Relaxed structures from a DFT study of these cases:
- the vacancy left by removing a top Ga atom (originally bonded to 3 F and 2 O) and 3 F on fluorinated β-Ga2O3(010), with 11.6 F per nm²
- the reaction Ga* + 3 F* + Hhfac(g) → Ga vacancy + GaF2(hfac)(g) + HF(g) at a top Ga atom (originally bonded to 3 F and 2 O) on fluorinated β-Ga2O3(010), with 11.6 F per nm²
- the reaction Ga(hfac)* + 2 F* → Ga vacancy + GaF2(hfac)(g) at a top Ga atom (originally bonded to 3 F and 2 O) on fluorinated β-Ga2O3(010), with 11.6 F per nm²
- the reaction Ga* + 3 F* → Ga vacancy + GaF3(g) at a top Ga atom (originally bonded to 3 F and 2 O) on fluorinated β-Ga2O3(010), with 11.6 F per nm²
- the reaction Ga* + F* + Hhfac(g) → Ga(hfac)* + HF(g) at a top Ga atom (originally bonded to 3 F and 2 O) on fluorinated β-Ga2O3(010), with 11.6 F per nm²
- a top Ga atom (originally bonded to 3 F and 2 O) carrying 1 hfac (the surface has 1 F fewer) on fluorinated β-Ga2O3(010), with 11.6 F per nm²

They can include metastable forms and reference structures, such as a clean host or a free molecule. Learned potentials proposed many of the starting structures, and made any amorphous part.

A slab (C5F37Ga48HO58), relaxed in r2SCAN+rVV10 with the first 48 atoms held:
149
Lattice="11.595 0 0 -2.9132 11.8541 0 0 0 30" pbc="T T F"
F 0.421 1.846 6.002
F 6.207 1.847 6.006
F 2.45 10.017 6.001
F 8.243 10.016 6
F 1.438 5.93 6.186
F 7.235 5.929 6.186
F 4.337 5.929 6.371
F 10.134 5.93 6.371
Ga 0.072 5.023 7.224
Ga 5.868 5.022 7.224
Ga 2.802 6.839 7.224
Ga 8.6 6.838 7.224
F 1.545 0.019 7.572
F 7.342 0.02 7.572
Ga 1.18 1.976 7.566
Ga 6.975 1.976 7.567
O 1.456 3.825 7.609
F 4.438 3.794 7.647
O 7.253 3.825 7.608
F 10.237 3.793 7.646
O 1.418 8.035 7.608
O 7.216 8.034 7.609
F -1.565 8.067 7.646
F 4.232 8.066 7.645
Ga 1.692 9.885 7.566
Ga 7.489 9.884 7.566
F 1.327 11.842 7.574
F 7.126 11.844 7.573
O 0.003 5.939 8.832
O 2.871 5.923 8.832
O 5.801 5.938 8.832
O 8.669 5.922 8.832
O 2.711 2.022 8.922
O 8.508 2.022 8.923
Ga 2.882 4.02 8.894
Ga 8.68 4.019 8.893
Ga -0.009 7.841 8.893
Ga 5.79 7.84 8.894
O 0.161 9.838 8.921
O 5.959 9.839 8.92
Ga 4.268 1.071 9.055
Ga 10.066 1.071 9.054
O 0.104 1.823 9.086
O 5.9 1.823 9.087
O 2.77 10.037 9.085
O 8.567 10.038 9.085
Ga -1.396 10.79 9.053
Ga 4.402 10.79 9.053
Ga -0.032 4.848 10.319
Ga 5.76 4.847 10.323
Ga 2.906 7.011 10.32
Ga 8.712 7.016 10.317
O 4.153 3.969 10.386
O 9.955 3.972 10.374
O -1.282 7.904 10.374
O 4.514 7.888 10.374
O 1.539 3.846 10.474
O 7.335 3.85 10.464
O 1.339 8.022 10.472
O 7.132 8.006 10.466
O 4.264 0.073 10.607
O 10.064 0.056 10.582
Ga 1.349 1.858 10.561
Ga 7.136 1.856 10.555
Ga 1.529 10.016 10.566
Ga 7.329 9.999 10.557
O -1.393 11.798 10.588
O 4.412 11.799 10.582
Ga 2.988 4.072 11.913
Ga 8.772 4.087 11.885
O 0.06 5.885 11.851
O 5.847 5.852 11.875
O 2.811 5.989 11.86
O 8.607 6 11.858
Ga -0.108 7.801 11.895
Ga 5.693 7.769 11.888
O 2.795 2.078 11.997
O 8.593 2.087 11.968
O 0.085 9.794 11.995
O 5.882 9.768 11.973
Ga 10.163 1.081 12.118
O 0.18 1.947 12.078
O 5.968 1.96 12.069
O 2.69 9.93 12.089
O 8.5 9.887 12.078
Ga -1.495 10.778 12.13
Ga 4.313 10.774 12.12
Ga 4.368 1.071 12.18
O 4.183 4.124 13.448
O 10.009 4.124 13.361
Ga 5.834 4.837 13.41
Ga 0.043 4.869 13.376
Ga 2.817 7.028 13.374
Ga 8.618 7.001 13.396
O -1.344 7.753 13.38
O 4.458 7.755 13.359
Ga 7.27 1.905 13.529
O 1.593 3.916 13.509
O 7.418 3.926 13.508
O 7.053 7.938 13.523
O 1.255 7.964 13.514
Ga 7.207 9.945 13.541
O 7.288 0.002 13.603
Ga 1.449 1.887 13.562
Ga 1.434 9.986 13.591
O -1.463 11.833 13.647
O 7.212 11.846 13.604
O 4.337 0.04 13.729
F 5.766 2.171 14.732
O 2.848 2.108 14.846
O 8.674 2.119 14.824
F -0.114 2.17 14.777
F 2.997 9.682 14.776
O 5.812 9.737 14.844
F 8.741 9.686 14.828
Ga 2.994 3.986 14.909
Ga 8.929 3.968 14.875
F 0.108 5.927 14.866
F 5.88 5.924 14.893
F 8.582 5.93 14.884
F 2.797 5.981 14.861
Ga -0.23 7.888 14.878
Ga 5.533 7.889 14.879
O 0.014 9.749 14.867
Ga 10.046 0.929 15.202
Ga -1.434 10.871 15.235
Ga 4.443 10.936 15.214
Ga 4.324 1.038 15.338
F 11.527 0.056 16.051
F 3.014 11.784 16.086
F 8.729 0.003 16.253
O -0.16 11.829 16.446
F 9.629 4.095 16.469
F -0.911 7.709 16.474
F 4.835 7.755 16.473
F 3.097 4.2 16.644
O 4.652 1.976 16.998
F -1.789 10.108 17.409
C 2.483 0.176 17.696
C 4.03 2.017 18.074
C -1.401 11.027 18.338
C 3.01 1.144 18.5
F 5.346 3.936 18.538
F -2.484 11.609 18.832
C 4.511 3.076 19.085
F -0.792 10.361 19.314
H 2.657 1.219 19.519
F 3.469 3.727 19.605
F 5.143 2.438 20.091

A slab (C5F37Ga48HO58), relaxed in r2SCAN+rVV10 with the first 48 atoms held:
149
Lattice="11.595 0 0 -2.9132 11.8541 0 0 0 30" pbc="T T F"
F 0.421 1.846 6.002
F 6.207 1.847 6.006
F 2.45 10.017 6.001
F 8.243 10.016 6
F 1.438 5.93 6.186
F 7.235 5.929 6.186
F 4.337 5.929 6.371
F 10.134 5.93 6.371
Ga 0.072 5.023 7.224
Ga 5.868 5.022 7.224
Ga 2.802 6.839 7.224
Ga 8.6 6.838 7.224
F 1.545 0.019 7.572
F 7.342 0.02 7.572
Ga 1.18 1.976 7.566
Ga 6.975 1.976 7.567
O 1.456 3.825 7.609
F 4.438 3.794 7.647
O 7.253 3.825 7.608
F 10.237 3.793 7.646
O 1.418 8.035 7.608
O 7.216 8.034 7.609
F -1.565 8.067 7.646
F 4.232 8.066 7.645
Ga 1.692 9.885 7.566
Ga 7.489 9.884 7.566
F 1.327 11.842 7.574
F 7.126 11.844 7.573
O 0.003 5.939 8.832
O 2.871 5.923 8.832
O 5.801 5.938 8.832
O 8.669 5.922 8.832
O 2.711 2.022 8.922
O 8.508 2.022 8.923
Ga 2.882 4.02 8.894
Ga 8.68 4.019 8.893
Ga -0.009 7.841 8.893
Ga 5.79 7.84 8.894
O 0.161 9.838 8.921
O 5.959 9.839 8.92
Ga 4.268 1.071 9.055
Ga 10.066 1.071 9.054
O 0.104 1.823 9.086
O 5.9 1.823 9.087
O 2.77 10.037 9.085
O 8.567 10.038 9.085
Ga -1.396 10.79 9.053
Ga 4.402 10.79 9.053
Ga -0.033 4.849 10.319
Ga 5.765 4.847 10.32
Ga 2.907 7.016 10.314
Ga 8.714 7.012 10.321
O 4.158 3.972 10.38
O 9.955 3.974 10.375
O -1.282 7.902 10.375
O 4.516 7.891 10.375
O 7.335 3.847 10.467
O 1.54 3.851 10.468
O 1.342 8.025 10.471
O 7.133 8.003 10.468
O 4.266 0.077 10.612
O 10.065 0.054 10.585
Ga 1.348 1.857 10.556
Ga 7.133 1.853 10.561
Ga 1.533 10.02 10.57
Ga 7.331 9.998 10.561
O -1.394 11.799 10.585
O 4.412 11.795 10.586
O 0.067 5.893 11.845
Ga 2.986 4.078 11.893
Ga 8.777 4.076 11.889
O 5.849 5.853 11.874
O 2.819 5.994 11.856
O 8.603 5.991 11.86
Ga -0.104 7.808 11.895
Ga 5.696 7.773 11.886
O 2.792 2.089 11.98
O 8.593 2.083 11.971
O 0.088 9.791 11.992
O 5.891 9.765 11.985
Ga 10.158 1.073 12.126
O 0.165 1.959 12.068
O 5.968 1.96 12.078
O 2.695 9.925 12.096
O 8.504 9.874 12.076
Ga -1.495 10.769 12.121
Ga 4.319 10.769 12.126
Ga 4.362 1.075 12.19
O 4.189 4.112 13.433
O 10.016 4.134 13.368
Ga 5.843 4.823 13.396
Ga 0.035 4.907 13.383
Ga 2.822 7.046 13.359
Ga 8.622 6.985 13.403
O -1.338 7.727 13.379
O 4.47 7.757 13.362
Ga 1.435 1.894 13.535
Ga 7.262 1.896 13.547
O 1.577 3.936 13.494
O 7.423 3.911 13.517
O 7.064 7.932 13.543
O 1.26 7.967 13.522
Ga 7.234 9.936 13.564
Ga 1.44 9.994 13.601
O 7.231 11.835 13.614
O -1.457 11.853 13.607
O 4.386 11.85 13.61
O 4.344 0.045 13.731
F -0.102 2.148 14.796
O 2.837 2.125 14.801
O 8.704 2.1 14.811
F 5.754 2.165 14.758
F 2.861 5.96 14.831
F 3.006 9.686 14.793
F 8.791 9.715 14.808
Ga 8.939 3.947 14.881
Ga 2.971 3.963 14.856
F 0.134 5.946 14.889
F 5.874 5.891 14.89
F 8.576 5.913 14.89
Ga -0.254 7.906 14.891
Ga 5.548 7.883 14.879
O 0.006 9.749 14.853
O 5.814 9.729 14.866
Ga 10.079 0.905 15.219
Ga 4.445 10.944 15.226
Ga -1.374 10.955 15.222
Ga 4.274 1.009 15.382
F 0.003 0.008 16.075
F 3.013 11.812 16.088
F 2.832 0.002 16.275
F 5.847 11.847 16.262
F 9.63 4.093 16.477
F -0.99 7.748 16.465
F 4.869 7.654 16.478
O 2.751 4.311 16.677
O 4.381 2.106 16.97
F 7.289 2.283 17.346
F 2.297 6.782 17.544
C 3.492 4.731 17.62
C 5.048 2.859 17.72
C 4.661 4.151 18.091
C 6.352 2.287 18.308
C 2.901 5.938 18.374
F 6.17 1.037 18.728
H 5.226 4.671 18.848
F 3.829 6.597 19.067
F 1.983 5.473 19.239
F 6.81 3.015 19.329

A slab (C5F37Ga48HO58), relaxed in r2SCAN+rVV10 with the first 48 atoms held:
149
Lattice="11.595 0 0 -2.9132 11.8541 0 0 0 30" pbc="T T F"
F 0.421 1.846 6.002
F 6.207 1.847 6.006
F 2.45 10.017 6.001
F 8.243 10.016 6
F 1.438 5.93 6.186
F 7.235 5.929 6.186
F 4.337 5.929 6.371
F 10.134 5.93 6.371
Ga 0.072 5.023 7.224
Ga 5.868 5.022 7.224
Ga 2.802 6.839 7.224
Ga 8.6 6.838 7.224
F 1.545 0.019 7.572
F 7.342 0.02 7.572
Ga 1.18 1.976 7.566
Ga 6.975 1.976 7.567
O 1.456 3.825 7.609
F 4.438 3.794 7.647
O 7.253 3.825 7.608
F 10.237 3.793 7.646
O 1.418 8.035 7.608
O 7.216 8.034 7.609
F -1.565 8.067 7.646
F 4.232 8.066 7.645
Ga 1.692 9.885 7.566
Ga 7.489 9.884 7.566
F 1.327 11.842 7.574
F 7.126 11.844 7.573
O 0.003 5.939 8.832
O 2.871 5.923 8.832
O 5.801 5.938 8.832
O 8.669 5.922 8.832
O 2.711 2.022 8.922
O 8.508 2.022 8.923
Ga 2.882 4.02 8.894
Ga 8.68 4.019 8.893
Ga -0.009 7.841 8.893
Ga 5.79 7.84 8.894
O 0.161 9.838 8.921
O 5.959 9.839 8.92
Ga 4.268 1.071 9.055
Ga 10.066 1.071 9.054
O 0.104 1.823 9.086
O 5.9 1.823 9.087
O 2.77 10.037 9.085
O 8.567 10.038 9.085
Ga -1.396 10.79 9.053
Ga 4.402 10.79 9.053
Ga -0.033 4.848 10.319
Ga 5.76 4.847 10.323
Ga 2.906 7.011 10.32
Ga 8.712 7.016 10.317
O 4.153 3.969 10.386
O 9.955 3.972 10.374
O -1.282 7.904 10.374
O 4.514 7.888 10.375
O 1.539 3.847 10.474
O 7.335 3.851 10.464
O 1.339 8.022 10.472
O 7.132 8.006 10.466
O 4.265 0.073 10.607
O 10.064 0.056 10.583
Ga 1.349 1.858 10.561
Ga 7.136 1.856 10.554
Ga 1.529 10.016 10.566
Ga 7.329 9.999 10.557
O -1.393 11.798 10.588
O 4.412 11.799 10.582
Ga 2.988 4.073 11.913
Ga 8.772 4.087 11.885
O 0.061 5.885 11.851
O 5.848 5.852 11.875
O 2.811 5.989 11.861
O 8.608 6 11.858
Ga -0.107 7.801 11.895
Ga 5.693 7.769 11.888
O 2.795 2.078 11.996
O 8.594 2.087 11.968
O 0.086 9.794 11.996
O 5.882 9.768 11.973
Ga 10.163 1.081 12.119
O 0.18 1.946 12.078
O 5.968 1.961 12.069
O 2.69 9.93 12.089
O 8.5 9.887 12.078
Ga -1.495 10.778 12.13
Ga 4.313 10.774 12.12
Ga 4.368 1.071 12.179
O 4.183 4.124 13.448
O 10.011 4.123 13.358
Ga 5.834 4.837 13.41
Ga 0.044 4.869 13.376
Ga 2.818 7.027 13.375
Ga 8.62 7.001 13.396
O -1.343 7.754 13.381
O 4.46 7.753 13.36
Ga 7.271 1.905 13.528
O 1.593 3.916 13.51
O 7.42 3.927 13.507
O 7.055 7.938 13.523
O 1.257 7.965 13.515
Ga 7.208 9.945 13.541
O 7.288 0.002 13.603
Ga 1.449 1.887 13.562
Ga 1.434 9.986 13.59
O -1.463 11.832 13.647
O 7.213 11.846 13.604
O 4.338 0.04 13.729
F 5.767 2.172 14.731
O 2.849 2.107 14.843
O 8.674 2.119 14.824
F -0.112 2.168 14.778
F 2.998 9.682 14.776
O 5.812 9.738 14.844
F 8.742 9.685 14.829
Ga 2.994 3.985 14.91
Ga 8.932 3.967 14.873
F 0.108 5.927 14.866
F 5.882 5.922 14.893
F 8.584 5.929 14.884
F 2.797 5.98 14.863
Ga -0.229 7.888 14.878
Ga 5.536 7.889 14.879
O 0.015 9.749 14.868
Ga 10.047 0.929 15.203
Ga -1.433 10.871 15.234
Ga 4.443 10.937 15.213
Ga 4.325 1.038 15.336
F 11.526 0.054 16.051
F 3.013 11.785 16.085
F 8.727 0.005 16.252
O -0.161 11.83 16.446
F 9.644 4.092 16.462
F -0.909 7.71 16.475
F 4.848 7.751 16.477
F 3.09 4.196 16.645
O 4.654 1.978 16.996
F -1.786 10.107 17.417
C 2.486 0.174 17.698
C 4.039 2.012 18.076
C -1.404 11.033 18.34
C 3.021 1.138 18.504
F 5.32 3.957 18.532
F -2.491 11.622 18.82
C 4.529 3.064 19.09
F -0.806 10.375 19.328
H 2.673 1.209 19.525
F 3.489 3.677 19.661
F 5.213 2.422 20.059

A slab (C5F37Ga48HO58), relaxed in r2SCAN+rVV10 with the first 48 atoms held:
149
Lattice="11.595 0 0 -2.9132 11.8541 0 0 0 30" pbc="T T F"
F 0.421 1.846 6.002
F 6.207 1.847 6.006
F 2.45 10.017 6.001
F 8.243 10.016 6
F 1.438 5.93 6.186
F 7.235 5.929 6.186
F 4.337 5.929 6.371
F 10.134 5.93 6.371
Ga 0.072 5.023 7.224
Ga 5.868 5.022 7.224
Ga 2.802 6.839 7.224
Ga 8.6 6.838 7.224
F 1.545 0.019 7.572
F 7.342 0.02 7.572
Ga 1.18 1.976 7.566
Ga 6.975 1.976 7.567
O 1.456 3.825 7.609
F 4.438 3.794 7.647
O 7.253 3.825 7.608
F 10.237 3.793 7.646
O 1.418 8.035 7.608
O 7.216 8.034 7.609
F -1.565 8.067 7.646
F 4.232 8.066 7.645
Ga 1.692 9.885 7.566
Ga 7.489 9.884 7.566
F 1.327 11.842 7.574
F 7.126 11.844 7.573
O 0.003 5.939 8.832
O 2.871 5.923 8.832
O 5.801 5.938 8.832
O 8.669 5.922 8.832
O 2.711 2.022 8.922
O 8.508 2.022 8.923
Ga 2.882 4.02 8.894
Ga 8.68 4.019 8.893
Ga -0.009 7.841 8.893
Ga 5.79 7.84 8.894
O 0.161 9.838 8.921
O 5.959 9.839 8.92
Ga 4.268 1.071 9.055
Ga 10.066 1.071 9.054
O 0.104 1.823 9.086
O 5.9 1.823 9.087
O 2.77 10.037 9.085
O 8.567 10.038 9.085
Ga -1.396 10.79 9.053
Ga 4.402 10.79 9.053
Ga -0.039 4.849 10.319
Ga 5.761 4.842 10.317
Ga 2.909 7.021 10.312
Ga 8.714 7.01 10.321
O 4.155 3.965 10.375
O 9.954 3.962 10.372
O -1.283 7.903 10.372
O 4.517 7.898 10.371
O 7.326 3.83 10.477
O 1.538 3.852 10.464
O 1.345 8.033 10.474
O 7.135 8.006 10.463
O 4.264 0.081 10.614
O 10.064 0.051 10.579
Ga 7.129 1.841 10.575
Ga 1.347 1.862 10.553
Ga 1.535 10.024 10.573
Ga 7.329 9.997 10.555
O -1.393 11.808 10.577
O 4.409 11.785 10.602
O 0.057 5.897 11.841
O 8.605 5.967 11.847
Ga 2.977 4.087 11.889
Ga 8.777 4.052 11.89
O 5.855 5.854 11.862
O 2.817 6.003 11.851
Ga -0.105 7.814 11.891
Ga 5.699 7.771 11.88
O 2.788 2.085 11.992
O 8.586 2.064 11.987
O 0.088 9.803 11.988
O 5.891 9.772 11.991
Ga 10.16 1.07 12.116
O 5.981 1.909 12.12
O 0.157 1.975 12.059
O 8.515 9.882 12.062
O 2.686 9.96 12.114
Ga -1.489 10.789 12.115
Ga 4.353 1.069 12.195
Ga 4.322 10.78 12.163
O 4.453 7.769 13.345
O 4.211 4.094 13.376
O 10.012 4.122 13.366
Ga 5.853 4.821 13.383
Ga 0.036 4.899 13.375
Ga 2.81 7.046 13.363
Ga 8.624 6.967 13.382
O -1.351 7.741 13.361
Ga 1.423 1.941 13.528
O 7.408 3.879 13.538
O 1.595 3.96 13.472
O 7.067 7.913 13.489
O 1.251 7.978 13.517
Ga 7.253 9.922 13.54
O 1.457 0.027 13.597
Ga 7.254 1.858 13.599
Ga 1.434 9.999 13.611
O 7.241 11.832 13.601
O 4.396 11.803 13.704
O 4.314 0.063 13.768
O 8.694 2.093 14.843
F -0.108 2.191 14.791
F 2.722 5.972 14.839
O -0.009 9.748 14.838
F 8.785 9.693 14.795
F 2.981 9.764 14.826
F 5.747 2.024 14.869
O 2.744 2.204 14.863
Ga 8.932 3.945 14.882
Ga 3.075 4.038 14.868
F 0.068 5.946 14.88
F 5.921 5.91 14.86
F 8.588 5.911 14.878
Ga 5.551 7.834 14.854
Ga -0.272 7.905 14.877
O 5.906 9.665 14.885
Ga 10.122 0.93 15.192
Ga -1.407 10.937 15.191
Ga 4.104 1.072 15.349
Ga 4.57 10.841 15.297
F 0.041 0.02 16.048
F 4.667 7.656 16.348
F -0.151 11.827 16.269
F 6.027 11.835 16.27
F 3.865 4.294 16.401
F 9.622 4.09 16.479
F -0.997 7.773 16.46
O 3.384 11.607 16.576
O 4.36 1.747 17.095
F 5.024 9.855 17.656
C 3.562 11.705 17.842
C 4.847 1.628 18.235
C 4.571 10.766 18.526
C 5.813 0.72 18.676
F 3.045 2.963 18.999
F 5.606 11.444 19.022
C 4.312 2.667 19.246
F 5.051 3.776 19.158
F 3.979 10.118 19.532
H 6.061 0.706 19.726
F 4.404 2.204 20.504

A molecule (C5F8GaHO2), relaxed in r2SCAN+rVV10:
17
C5F8GaHO2
Ga -1.832 -1.147 -1.124
F -1.642 -1.59 -2.783
F -3.28 -1.498 -0.25
O -1.416 0.695 -0.924
C -0.398 1.115 -0.295
C -0.295 2.648 -0.293
F -0.197 3.092 -1.548
F -1.39 3.173 0.261
F 0.771 3.078 0.39
C 0.574 0.36 0.352
C 0.531 -1.03 0.382
C 1.634 -1.808 1.116
F 1.094 -2.548 2.086
F 2.543 -0.995 1.663
F 2.258 -2.62 0.259
O -0.339 -1.791 -0.139
H 1.385 0.867 0.847
